Relaxed structures from a DFT study of these cases:
- bis(ethylcyclopentadienyl)ruthenium adsorbed on a full inhibitor layer of trichloro(propyl)silane (bound by Si(nPr)Cl3 → SiC3H7Cl* + 2 Cl*; 1.3 per nm²) on bare Ru(0001)
- the reaction Ru(EtCp)2 → C14H17Ru* + H* (by C-H scission; Ru(EtCp)2 = bis(ethylcyclopentadienyl)ruthenium) at a full inhibitor layer of trichloro(propyl)silane (bound by Si(nPr)Cl3 → SiC3H7Cl* + 2 Cl*; 1.3 per nm²) on bare Ru(0001)
- bis(ethylcyclopentadienyl)ruthenium adsorbed on a full inhibitor layer of trichloro(propyl)silane (bound by Si(nPr)Cl3 → SiC3H7Cl* + 2 Cl*; 1.3 per nm²), less one molecule per cell, on bare Ru(0001)
- the reaction Ru(EtCp)2 → C14H17Ru* + H* (by C-H scission; Ru(EtCp)2 = bis(ethylcyclopentadienyl)ruthenium) at a full inhibitor layer of trichloro(propyl)silane (bound by Si(nPr)Cl3 → SiC3H7Cl* + 2 Cl*; 1.3 per nm²), less one molecule per cell, on bare Ru(0001)

They can include metastable forms and reference structures, such as a clean host or a free molecule. Learned potentials proposed many of the starting structures, and made any amorphous part.

A slab (C17Cl3H25Ru101Si), relaxed in r2SCAN+rVV10 with the first 50 atoms held:
147
Lattice="13.485 0 0 -6.7425 11.6784 0 0 0 25" pbc="T T F"
Ru 0 1.557 6
Ru 2.697 1.557 6
Ru 5.394 1.557 6
Ru 8.091 1.557 6
Ru 10.788 1.557 6
Ru -1.349 3.893 6
Ru 1.348 3.893 6
Ru 4.045 3.893 6
Ru 6.742 3.893 6
Ru 9.439 3.893 6
Ru -2.697 6.229 6
Ru 0 6.229 6
Ru 2.697 6.229 6
Ru 5.394 6.229 6
Ru 8.091 6.229 6
Ru -4.046 8.564 6
Ru -1.349 8.564 6
Ru 1.348 8.564 6
Ru 4.045 8.564 6
Ru 6.742 8.564 6
Ru -5.394 10.9 6
Ru -2.697 10.9 6
Ru 0 10.9 6
Ru 2.697 10.9 6
Ru 5.394 10.9 6
Ru 1.348 0.779 8.126
Ru 4.045 0.779 8.126
Ru 6.742 0.779 8.126
Ru 9.439 0.779 8.126
Ru 12.136 0.779 8.126
Ru 0 3.114 8.126
Ru 2.697 3.114 8.126
Ru 5.394 3.114 8.126
Ru 8.091 3.114 8.126
Ru 10.788 3.114 8.126
Ru -1.349 5.45 8.126
Ru 1.348 5.45 8.126
Ru 4.045 5.45 8.126
Ru 6.742 5.45 8.126
Ru 9.439 5.45 8.126
Ru -2.697 7.786 8.126
Ru 0 7.786 8.126
Ru 2.697 7.786 8.126
Ru 5.394 7.786 8.126
Ru 8.091 7.786 8.126
Ru -4.046 10.121 8.126
Ru -1.349 10.121 8.126
Ru 1.348 10.121 8.126
Ru 4.045 10.121 8.126
Ru 6.742 10.121 8.126
Ru 0.014 1.564 10.247
Ru 2.693 1.56 10.247
Ru 5.398 1.565 10.238
Ru -1.348 3.891 10.246
Ru 1.356 3.902 10.24
Ru 4.047 3.897 10.248
Ru 2.682 6.232 10.223
Ru 8.088 6.221 10.237
Ru -4.027 8.571 10.237
Ru -1.349 8.561 10.249
Ru 1.351 8.565 10.238
Ru 4.033 8.562 10.221
Ru 6.737 8.556 10.246
Ru -5.391 10.897 10.231
Ru -0.011 10.906 10.219
Ru 5.389 10.898 10.234
Ru 8.092 1.553 10.275
Ru 10.779 1.551 10.262
Ru 6.738 3.905 10.285
Ru 9.429 3.896 10.262
Ru -2.699 6.226 10.262
Ru -0.003 6.22 10.265
Ru 5.404 6.22 10.257
Ru -2.701 10.883 10.253
Ru 2.693 10.9 10.262
Ru 1.366 0.744 12.296
Ru 4.079 0.772 12.264
Ru 6.723 0.79 12.285
Ru 12.134 0.795 12.278
Ru 0.006 3.128 12.298
Ru 8.099 3.114 12.307
Ru 10.813 3.12 12.306
Ru 5.412 3.154 12.331
Ru 9.46 5.431 12.298
Ru -1.347 5.467 12.313
Ru 1.357 5.472 12.285
Ru 4.046 5.49 12.304
Ru -2.681 7.796 12.315
Ru 0.027 7.781 12.321
Ru 2.693 7.76 12.298
Ru 5.374 7.786 12.333
Ru 8.108 7.757 12.288
Ru -4.045 10.102 12.31
Ru -1.333 10.104 12.285
Ru 1.283 10.098 12.324
Ru 4.069 10.087 12.316
Ru 6.743 10.132 12.291
Ru 9.421 0.781 12.373
Ru 2.704 3.087 12.362
Ru 6.74 5.398 12.617
H -1.357 7.001 13.393
C 7.163 7.013 14.147
H 4.075 0.479 14.204
Cl -1.276 2.367 14.24
H 8.077 7.714 14.182
Si 2.673 10.182 14.203
Cl -5.421 10.892 14.27
C 3.05 3.135 14.387
C 5.826 7.569 14.426
H 9.446 5.433 14.478
Ru 4.829 4.5 14.568
H 6.498 1.242 14.664
H 8.325 3.161 14.716
H 2.005 5.09 14.835
H 5.78 8.598 14.791
Cl 9.419 0.612 14.913
C 7.346 5.772 14.868
H 2.22 7.4 15.007
C 2.737 4.346 15.127
H 0.065 8.698 15.141
C 4.409 0.972 15.15
C 3.979 2.397 15.234
C 8.68 5.22 15.26
C 5.187 6.556 15.302
H -0.641 11.31 15.315
C 5.878 0.697 15.395
C 8.677 3.742 15.582
C 6.184 5.603 15.728
H 9.675 3.384 15.837
H 3.801 0.412 15.876
H 4.364 6.86 15.932
C 1.953 7.973 15.911
C 2.673 9.323 15.894
H -0.057 7.143 15.962
C 0.442 8.114 15.987
H 9.036 5.79 16.131
H 3.729 9.213 16.169
C 3.488 4.362 16.335
H 6.196 1.041 16.383
C 4.263 3.177 16.383
H 7.998 3.512 16.407
H 2.229 10.004 16.628
H 6.277 5.179 16.723
H 2.307 7.377 16.761
H 0.147 8.629 16.907
H 3.478 5.14 17.084
H 4.936 2.898 17.181

A slab (C3Cl3H7Ru100Si), relaxed in r2SCAN+rVV10 with the first 50 atoms held:
114
Lattice="13.485 0 0 -6.7425 11.6784 0 0 0 25" pbc="T T F"
Ru 0 1.557 6
Ru 2.697 1.557 6
Ru 5.394 1.557 6
Ru 8.091 1.557 6
Ru 10.788 1.557 6
Ru -1.349 3.893 6
Ru 1.348 3.893 6
Ru 4.045 3.893 6
Ru 6.742 3.893 6
Ru 9.439 3.893 6
Ru -2.697 6.229 6
Ru 0 6.229 6
Ru 2.697 6.229 6
Ru 5.394 6.229 6
Ru 8.091 6.229 6
Ru -4.046 8.564 6
Ru -1.349 8.564 6
Ru 1.348 8.564 6
Ru 4.045 8.564 6
Ru 6.742 8.564 6
Ru -5.394 10.9 6
Ru -2.697 10.9 6
Ru 0 10.9 6
Ru 2.697 10.9 6
Ru 5.394 10.9 6
Ru 1.348 0.779 8.126
Ru 4.045 0.779 8.126
Ru 6.742 0.779 8.126
Ru 9.439 0.779 8.126
Ru 12.136 0.779 8.126
Ru 0 3.114 8.126
Ru 2.697 3.114 8.126
Ru 5.394 3.114 8.126
Ru 8.091 3.114 8.126
Ru 10.788 3.114 8.126
Ru -1.349 5.45 8.126
Ru 1.348 5.45 8.126
Ru 4.045 5.45 8.126
Ru 6.742 5.45 8.126
Ru 9.439 5.45 8.126
Ru -2.697 7.786 8.126
Ru 0 7.786 8.126
Ru 2.697 7.786 8.126
Ru 5.394 7.786 8.126
Ru 8.091 7.786 8.126
Ru -4.046 10.121 8.126
Ru -1.349 10.121 8.126
Ru 1.348 10.121 8.126
Ru 4.045 10.121 8.126
Ru 6.742 10.121 8.126
Ru -1.345 8.563 10.245
Ru 1.356 8.556 10.24
Ru 4.038 8.559 10.243
Ru -5.389 10.899 10.233
Ru -0.014 10.905 10.221
Ru 5.394 10.895 10.244
Ru 0.013 1.563 10.254
Ru 2.696 1.566 10.253
Ru 5.393 1.56 10.258
Ru 8.087 1.556 10.262
Ru 10.779 1.552 10.263
Ru -1.348 3.902 10.253
Ru 1.358 3.903 10.25
Ru 4.048 3.894 10.258
Ru 6.744 3.894 10.258
Ru 9.434 3.896 10.253
Ru -2.699 6.229 10.255
Ru -0.001 6.224 10.256
Ru 2.694 6.22 10.259
Ru 5.395 6.226 10.254
Ru 8.094 6.228 10.258
Ru -4.04 8.564 10.257
Ru 6.739 8.562 10.254
Ru -2.7 10.892 10.256
Ru 2.697 10.894 10.259
Ru 1.377 0.766 12.31
Ru 4.08 0.799 12.292
Ru 6.712 0.784 12.295
Ru 12.13 0.802 12.287
Ru 0.008 3.127 12.313
Ru 2.714 3.125 12.302
Ru 5.392 3.113 12.309
Ru 8.069 3.136 12.297
Ru 10.804 3.129 12.31
Ru 4.056 5.445 12.303
Ru -1.355 5.49 12.298
Ru 1.354 5.456 12.303
Ru 6.736 5.454 12.309
Ru 9.437 5.463 12.306
Ru 8.093 7.741 12.296
Ru -2.687 7.779 12.302
Ru -0.001 7.783 12.311
Ru 2.701 7.762 12.319
Ru 5.398 7.785 12.302
Ru -4.036 10.113 12.329
Ru -1.343 10.113 12.297
Ru 1.29 10.096 12.312
Ru 4.085 10.087 12.343
Ru 6.739 10.105 12.324
Ru 9.408 0.792 12.362
Cl -1.296 2.355 14.232
Si 2.645 10.295 14.205
Cl -5.405 10.906 14.239
H 2.753 7.52 14.744
Cl 9.275 0.733 14.876
H 0.306 8.217 14.913
H 0.603 6.574 15.504
C 0.816 7.629 15.69
C 2.31 7.906 15.689
C 2.648 9.39 15.856
H 3.649 9.529 16.278
H 2.801 7.319 16.471
H 1.946 9.88 16.536
H 0.366 7.908 16.646
